Crystal record: MgInGaTe2S2 (P1)

This crystal was built from ZnInGaTe4 (I-4; itself a constructed crystal) by replacing 50% of the Te by S in an ordered pattern, then replacing Zn by Mg.

The geometry is from r2SCAN (our DFT code, 500 eV cutoff). Single-point runs followed with the hybrid HSE06 (our DFT code). Values from PBEsol (our DFT code) follow a separate relaxation.

Computing times, on virtual CPUs of a shared Intel Xeon server
Method | k-points | One run
r2SCAN (our DFT code) | 5×5×6 | 3.2 min on 2 CPUs
PBEsol (our DFT code) | 5×5×6 | 3.3 min on 1 CPU
TASK (GPAW) | 5×5×6 | not given
HSE06 (our DFT code) | 3×3×4 | 3.6 min on 1 CPU
PBE0 (our DFT code) | 3×3×4 | 4.2 min on 1 CPU
One run is the wall time to compute the 7-atom cell from scratch, at fixed geometry with those k-points, plus any analysis of its bands, orbitals and charges, which differs between methods.

Spin-orbit coupling is left out of the properties listed below, though the crystal holds Te. The formation energy's elemental references include the S8 molecule.

data_MgInGaTe2S2
_symmetry_space_group_name_H-M 'P1'
_symmetry_Int_Tables_number 1
_cell_length_a 5.73
_cell_length_b 5.985
_cell_length_c 7.044
_cell_angle_alpha 112.73
_cell_angle_beta 112.83
_cell_angle_gamma 90.53
loop_
_atom_site_label
_atom_site_fract_x
_atom_site_fract_y
_atom_site_fract_z
Mg1 0.0042 0.972 0.008
Ga1 0.4991 0.5211 0.9946
In1 0.278 0.7484 0.5011
Te1 0.1014 0.1549 0.7284
Te2 0.8434 0.3741 0.2707
S1 0.6336 0.6269 0.767
S2 0.3903 0.8526 0.2302

At 0 K, r2SCAN finds no imaginary vibration at the zone centre.

Band gap (eV): r2SCAN gives 1.89, HSE06 gives 2.26, PBEsol gives 1.32
Formation energy (eV/atom): r2SCAN gives −0.816, PBEsol gives −0.635
Volume per atom (Å³): r2SCAN gives 28.82, PBEsol gives 27.83
Mean static permittivity: r2SCAN gives 9.5, PBEsol gives 10.9
Bulk modulus (GPa): PBEsol gives 31

In r2SCAN the gap is direct; the valence edge is mainly Te p. PBE0 typically makes a semiconductor's gap 0.5 eV too wide. The hybrid PBE0 in our DFT code disagrees on the band gap, giving 2.91 eV.